Relaxed structures: Cmcm Hf3AlN(001) on P63/mmc InGaO3(0001)

2 cells of Hf3AlN(001) on 4 of InGaO3(0001), with [100] along [2-1-10]; the film is strained by +1.6% and +0.8% in the plane and −0.6% along its normal. The learned potential PET-MAD placed the film on the substrate, for up to three pairs of terminations. DFT then relaxed up to 6 Å on each side of the interface, with the rest of the substrate held and the rest of the film rigid, and the same atoms of each slab alone.

The interface (6 Al, 12 Ga, 18 Hf, 12 In, 6 N and 36 O atoms), relaxed in r2SCAN+rVV10:
90
Lattice="-1.6608 2.8765 0 -9.9645 -5.753 0 0 0 46.08" pbc="T T F"
O -8.7 -3.109 6.96
O -3.718 -0.233 6.96
Ga -9.592 -1.706 7.66
Ga -4.609 1.171 7.66
O -8.26 -4.769 9.442
O -3.278 -1.892 9.442
O -6.685 -1.941 9.524
O -1.703 0.935 9.524
In -5.025 -2.9 10.48
In -0.043 -0.024 10.48
In -8.274 -2.858 10.636
In -3.291 0.018 10.636
O -9.954 -3.828 11.567
O -6.654 -3.84 11.643
O -4.972 -0.952 11.567
O -1.672 -0.963 11.643
Ga -9.965 -3.835 13.561
Ga -6.643 -3.835 13.561
O -8.304 -2.877 13.561
O -4.982 -2.877 13.561
Ga -4.982 -0.959 13.561
Ga -1.661 -0.959 13.561
O -3.321 0 13.561
O 0 0 13.561
O -9.965 -3.835 15.516
O -6.643 -3.835 15.516
O -4.982 -0.959 15.516
O -1.661 -0.959 15.516
In -8.304 -2.877 16.567
In -4.982 -2.877 16.567
In -3.321 0 16.567
In 0 0 16.567
O -8.304 -4.794 17.619
O -6.643 -1.918 17.619
O -3.321 -1.918 17.619
O -1.661 0.959 17.619
Ga -8.304 -4.794 19.574
O -8.304 -2.877 19.574
O -4.982 -2.877 19.574
Ga -6.643 -1.918 19.574
Ga -3.321 -1.918 19.574
O -3.321 0 19.574
O 0 0 19.574
Ga -1.661 0.959 19.574
O -8.378 -4.833 21.502
O -3.358 -1.931 21.514
O -6.587 -1.868 21.583
O -1.593 0.97 21.635
In -8.284 -2.884 22.325
In -3.31 -0.03 22.441
In -5.006 -2.812 22.736
In -1.674 2.865 22.762
O -8.417 -1.058 23.622
O -4.959 -0.735 23.741
O -3.415 1.743 23.741
O -9.816 -3.595 23.768
Ga -9.311 -2.036 25.002
Ga -4.299 0.731 25.187
O -10.179 -4.387 27.119
O -5.717 -1.839 27.163
Hf -4.002 -0.854 27.574
Hf -9.966 -2.345 27.68
N -7.874 -3.074 28.105
N -3.554 1.34 28.129
Hf -7.319 -0.845 28.197
Hf -1.514 0.604 28.484
Hf -8.159 -3.235 30.261
Al -11.034 -2.976 30.299
Al -5.276 -1.572 30.252
Hf -4.116 1.015 30.301
Hf -7.338 -0.844 32.072
Hf -1.526 0.594 32.06
N -7.781 -3.018 32.47
N -3.629 1.297 32.47
Hf -9.881 -2.309 32.85
Hf -4.069 -0.871 32.85
Al -10.322 -4.487 34.649
Al -6.17 -0.172 34.649
Hf -7.352 -2.769 34.663
Hf -3.2 1.545 34.663
Hf -9.89 -2.316 36.469
Hf -4.078 -0.878 36.469
N -7.797 -3.025 36.816
N -3.645 1.289 36.816
Hf -7.334 -0.841 37.231
Hf -1.521 0.597 37.231
Hf -8.226 -3.272 38.928
Hf -4.074 1.043 38.928
Al -11.118 -3.026 39.151
Al -5.306 -1.587 39.151

The strained slab of Cmcm Hf3AlN(001) alone (6 Al, 18 Hf and 6 N atoms), relaxed in r2SCAN+rVV10:
30
Lattice="-1.6608 2.8765 0 -9.9645 -5.753 0 0 0 25.6" pbc="T T F"
Hf -9.902 -2.323 7.119
Hf -4.09 -0.884 7.119
N -7.821 -3.039 7.29
N -3.669 1.275 7.29
Hf -7.368 -0.86 7.748
Hf -1.555 0.579 7.748
Hf -8.221 -3.27 9.599
Al -11.088 -3.008 9.581
Al -5.276 -1.57 9.581
Hf -4.069 1.045 9.599
Hf -7.324 -0.835 11.416
Hf -1.512 0.603 11.416
N -7.774 -3.013 11.791
N -3.622 1.301 11.791
Hf -9.875 -2.305 12.171
Hf -4.062 -0.866 12.171
Al -10.315 -4.482 13.97
Hf -7.346 -2.765 13.984
Al -6.164 -0.168 13.97
Hf -3.194 1.55 13.984
Hf -9.884 -2.311 15.79
Hf -4.071 -0.873 15.79
N -7.79 -3.021 16.137
N -3.638 1.294 16.137
Hf -7.327 -0.836 16.551
Hf -1.515 0.602 16.551
Hf -8.219 -3.268 18.249
Hf -4.067 1.047 18.249
Al -11.112 -3.021 18.471
Al -5.299 -1.583 18.471

The interface (6 Al, 12 Ga, 18 Hf, 12 In, 6 N and 36 O atoms), relaxed in r2SCAN+rVV10:
90
Lattice="-1.6608 2.8765 0 -9.9645 -5.753 0 0 0 44.8" pbc="T T F"
O -8.7 -3.109 6.64
O -3.718 -0.233 6.64
Ga -9.592 -1.706 7.341
Ga -4.609 1.171 7.341
O -8.26 -4.769 9.122
O -3.278 -1.892 9.122
O -6.685 -1.941 9.205
O -1.703 0.935 9.205
In -5.025 -2.9 10.16
In -0.043 -0.024 10.16
In -8.274 -2.858 10.317
In -3.291 0.018 10.317
O -9.954 -3.828 11.247
O -4.972 -0.952 11.247
O -6.654 -3.84 11.324
O -1.672 -0.963 11.324
Ga -9.965 -3.835 13.241
Ga -6.643 -3.835 13.241
O -8.304 -2.877 13.241
O -4.982 -2.877 13.241
Ga -4.982 -0.959 13.241
Ga -1.661 -0.959 13.241
O -3.321 0 13.241
O 0 0 13.241
O -9.965 -3.835 15.197
O -6.643 -3.835 15.197
O -4.982 -0.959 15.197
O -1.661 -0.959 15.197
In -8.304 -2.877 16.248
In -4.982 -2.877 16.248
In -3.321 0 16.248
In 0 0 16.248
O -8.304 -4.794 17.299
O -6.643 -1.918 17.299
O -3.321 -1.918 17.299
O -1.661 0.959 17.299
Ga -8.304 -4.794 19.255
O -8.304 -2.877 19.255
O -4.982 -2.877 19.255
Ga -6.643 -1.918 19.255
Ga -3.321 -1.918 19.255
O -3.321 0 19.255
O 0 0 19.255
Ga -1.661 0.959 19.255
O -8.346 -4.814 21.175
O -5.02 0.928 21.175
O -6.627 -1.823 21.274
O -1.568 0.924 21.274
In -8.328 -2.829 22.062
In -3.287 -0.047 22.055
In -11.558 -2.971 22.449
In -5.03 -2.776 22.442
O -9.747 -3.905 23.375
O -6.84 -3.75 23.365
O -4.931 -0.735 23.374
O -3.348 1.694 23.366
Ga -8.111 -3.905 24.839
Ga -4.127 0.647 24.823
O -5.706 -2.379 26.014
O -1.565 1.951 26.017
Al -7.039 -1.232 26.662
Al -1.223 0.231 26.673
Hf -9.864 -2.879 26.944
Hf -4.082 -1.401 26.953
Hf -7.278 -3.288 28.818
Hf -3.14 1.044 28.817
N -9.371 -2.576 29.124
N -3.568 -1.124 29.128
Hf -9.823 -4.756 29.448
Hf -5.684 -0.427 29.451
Al -6.097 -2.592 31.326
Hf -8.95 -2.329 31.333
Hf -3.141 -0.883 31.334
Al -1.943 1.72 31.323
Hf -9.82 -4.743 33.155
Hf -5.668 -0.428 33.155
N -9.38 -2.574 33.531
N -3.567 -1.136 33.531
Hf -7.275 -3.274 33.892
Hf -3.123 1.041 33.892
Hf -9.792 -2.809 35.721
Hf -3.979 -1.371 35.721
Al -6.865 -1.121 35.739
Al -1.053 0.317 35.739
Hf -7.299 -3.288 37.587
Hf -3.147 1.026 37.587
N -9.435 -2.601 38.03
N -3.622 -1.162 38.03
Hf -9.838 -4.753 38.193
Hf -5.686 -0.438 38.193

The strained slab of Cmcm Hf3AlN(001) alone (6 Al, 18 Hf and 6 N atoms), relaxed in r2SCAN+rVV10:
30
Lattice="-1.6608 2.8765 0 -9.9645 -5.753 0 0 0 25.6" pbc="T T F"
Al -6.806 -1.097 7.118
Al -0.994 0.341 7.118
Hf -9.752 -2.798 7.347
Hf -3.94 -1.36 7.347
Hf -7.2 -3.242 9.03
Hf -3.049 1.073 9.03
N -9.338 -2.559 9.445
N -3.526 -1.121 9.445
Hf -9.775 -4.728 9.808
Hf -5.623 -0.414 9.808
Al -6.057 -2.582 11.618
Hf -8.886 -2.298 11.618
Hf -3.073 -0.859 11.618
Al -1.905 1.733 11.618
Hf -9.767 -4.723 13.438
Hf -5.615 -0.408 13.438
N -9.327 -2.555 13.813
N -3.515 -1.117 13.813
Hf -7.222 -3.254 14.175
Hf -3.07 1.06 14.175
Hf -9.739 -2.79 16.003
Hf -3.927 -1.351 16.003
Al -6.813 -1.102 16.021
Al -1 0.337 16.021
Hf -7.246 -3.269 17.87
Hf -3.094 1.046 17.87
N -9.382 -2.581 18.312
N -3.57 -1.143 18.312
Hf -9.785 -4.734 18.475
Hf -5.633 -0.419 18.475
